Relaxed surfaces of O9Ti4K2 (P-3c1)

Miller indices refer to the conventional cell with roughly a = 5.2 Å, c = 17.1 Å. A slab's termination, or an adsorbate's site, needn't be the most stable one. Unless it was free, the lattice is the bulk crystal's, which may come from another functional.

A (0001) slab (4 K, 18 O and 8 Ti atoms), relaxed in r2SCAN:
30
Lattice="5.2213 0 0 -2.6106 4.5218 0 0 0 30.9941" pbc="T T F"
K 2.611 1.507 7.941
O -0.442 1.558 9.151
O 1.482 3.36 9.151
O -1.04 4.125 9.151
Ti 0 0 9.996
Ti 0 3.015 10.246
O 3.601 0.01 11.385
O 0.819 1.398 11.385
O 3.412 3.114 11.385
Ti 2.611 1.507 12.491
Ti 0 0 12.814
O 1.59 0.381 13.62
O 4.096 1.186 13.62
O 2.146 2.954 13.62
K 0 3.015 15.005
K 2.611 1.507 15.989
O 0.465 1.568 17.374
O -1.485 3.336 17.374
O 1.021 4.14 17.374
Ti 0 0 18.18
Ti 0 3.015 18.503
O -0.802 1.408 19.609
O 1.792 3.123 19.609
O -0.99 4.512 19.609
Ti 2.611 1.507 20.748
Ti 0 0 20.998
O 3.651 0.397 21.843
O 1.129 1.162 21.843
O 3.052 2.963 21.843
K 0 3.015 23.053

A (10-12) slab (12 K, 54 O and 24 Ti atoms), relaxed in r2SCAN with the first 30 atoms held:
90
Lattice="5.2213 0 0 0 18.7466 0 0 0 26.5072" pbc="T T F"
O 0.464 0.429 11.741
O 2.146 9.802 11.741
O 0.81 7.102 12.025
O 1.801 16.475 12.025
K 2.611 1.67 12.355
K 0 11.043 12.355
O 1.59 4.289 12.513
Ti 2.611 8.119 12.466
O 1.021 13.663 12.513
Ti 0 17.492 12.466
Ti 0 5.184 12.57
Ti 2.611 14.557 12.57
O 4.096 3.902 13.217
O 3.736 13.275 13.217
O 3.601 6.425 13.254
O 4.096 8.949 13.29
O 4.231 15.799 13.254
O 3.736 18.322 13.29
Ti 0 7.667 13.937
Ti 2.611 17.04 13.937
Ti 2.611 4.731 14.041
O 1.59 8.561 13.994
Ti 0 14.105 14.041
O 1.021 17.935 13.994
K 0 1.807 14.152
K 2.611 11.181 14.152
O 0.81 5.748 14.483
O 1.801 15.122 14.483
O 2.146 3.048 14.766
O 0.464 12.422 14.766
K 0.089 1.957 6.734
K 2.522 11.33 6.734
O 2.65 1.356 7.02
O 5.182 10.73 7.02
O 3.285 9.237 8.337
O 4.547 18.611 8.337
O 4.26 6.608 8.474
O 3.572 15.982 8.474
Ti 2.739 0.743 8.611
Ti 5.093 10.116 8.611
Ti 2.8 7.492 8.946
Ti 5.031 16.865 8.946
O 1.564 6.151 9.154
O 1.047 15.525 9.154
O 1.258 1.9 9.276
O 1.353 11.273 9.276
O 0.969 8.654 9.359
O 1.642 18.027 9.359
O 3.777 1.658 9.928
O 4.055 11.032 9.928
Ti 0.129 0.734 9.958
K 2.61 4.031 10.019
Ti 0.104 6.79 10.044
Ti 2.482 10.107 9.958
K 0 13.405 10.019
Ti 2.507 16.163 10.044
O 3.467 7.786 10.628
O 4.365 17.16 10.628
O 4.809 5.195 10.777
O 3.023 14.568 10.777
O 4.809 7.656 15.73
O 3.023 17.029 15.73
O 3.467 5.064 15.879
O 4.365 14.438 15.879
Ti 2.482 2.744 16.55
Ti 0.104 6.061 16.464
K 2.61 8.819 16.488
Ti 0.129 12.117 16.55
Ti 2.507 15.434 16.464
K 0 18.193 16.488
O 4.055 1.819 16.58
O 3.777 11.192 16.58
O 0.969 4.197 17.148
O 1.642 13.57 17.148
O 1.353 1.578 17.231
O 1.258 10.951 17.231
O 1.564 6.699 17.353
O 1.047 16.073 17.353
Ti 2.8 5.359 17.561
Ti 5.031 14.732 17.561
Ti 5.093 2.735 17.896
Ti 2.739 12.108 17.896
O 4.26 6.242 18.033
O 3.572 15.616 18.033
O 3.285 3.613 18.17
O 4.547 12.986 18.17
O 5.182 2.121 19.487
O 2.65 11.494 19.487
K 2.522 1.52 19.773
K 0.089 10.894 19.773

A (01-11) slab (12 K, 54 O and 24 Ti atoms), relaxed in r2SCAN with the first 34 atoms held:
90
Lattice="5.2213 0 0 -2.6106 17.0322 0 0 0 28.3781" pbc="T T F"
O -0.464 16.839 11.839
O 1.59 12.228 11.879
O 3.632 8.406 12.139
O 0.464 3.794 12.179
O 0.81 14.647 12.272
K 2.611 2.476 12.605
Ti 0 7.725 12.723
O -1.126 12.441 12.654
Ti 2.611 13.611 12.666
O 1.62 6.359 13.099
O 4.096 0.276 13.544
Ti 0 4.993 13.475
Ti 0 16.139 13.533
K 2.611 10.241 13.593
O -1.801 15.103 13.926
O 0.464 8.923 14.019
O 3.632 4.312 14.059
O 1.59 0.49 14.319
O 2.146 12.911 14.359
O -0.81 6.731 14.452
O 1.126 4.525 14.834
Ti 2.611 5.695 14.845
K 0 11.593 14.785
Ti 2.611 16.841 14.903
O 0.99 15.475 15.279
Ti 0 8.223 15.712
O 3.736 9.393 15.724
Ti 2.611 14.109 15.655
K 2.611 2.325 15.773
O 1.801 7.187 16.106
O 4.757 1.007 16.199
O -1.021 13.428 16.239
O 3.075 4.995 16.539
O 1.021 9.606 16.499
K -0.866 8.973 6.969
O 0.109 11.551 7.388
O 1.446 7.981 7.529
O 2.402 5.029 7.634
K 0.036 1.134 7.736
O 2.784 2.104 7.879
O -2.063 13.574 8.184
Ti 1.798 6.557 8.462
Ti -0.427 12.679 8.51
Ti 2.323 3.509 8.709
O -1.262 16.048 9.148
Ti 2.624 14.78 9.425
O 0.662 3.124 9.503
O 0.519 5.861 9.6
K 1.729 10.05 9.623
O 0.713 13.901 9.623
O 3.035 7.113 9.718
O 1.478 16.314 9.707
O -0.61 11.692 10.042
O 3.355 3.835 10.267
Ti -0.188 4.462 10.514
Ti -0.036 15.71 10.463
O -1.675 14.309 10.976
K -0.042 1.079 11.223
Ti 0.021 12.881 11.349
O 1.119 8.192 11.385
Ti 2.666 7.066 11.488
O -0.876 5.995 11.94
O -1.735 15.839 16.438
Ti -0.055 14.768 16.89
Ti 2.59 8.953 17.029
O 1.492 13.642 16.993
K 0.042 3.723 17.155
O -0.936 7.525 17.402
Ti 0.188 0.34 17.864
Ti 2.647 6.124 17.915
O 1.866 0.967 18.111
O 3.221 10.142 18.336
O 1.132 5.52 18.671
O -0.424 14.721 18.66
O 1.898 7.933 18.755
K 0.882 11.784 18.755
O 2.092 15.974 18.778
O 4.559 1.678 18.875
Ti -0.013 7.054 18.954
O 3.873 5.786 19.23
Ti 2.898 1.293 19.669
Ti 3.037 9.155 19.868
Ti 0.813 15.277 19.916
O -0.548 8.26 20.194
O 2.437 2.698 20.499
K -0.036 3.668 20.642
O 0.208 16.805 20.744
O 1.165 13.853 20.849
O 2.501 10.283 20.99
K -1.745 12.861 21.409
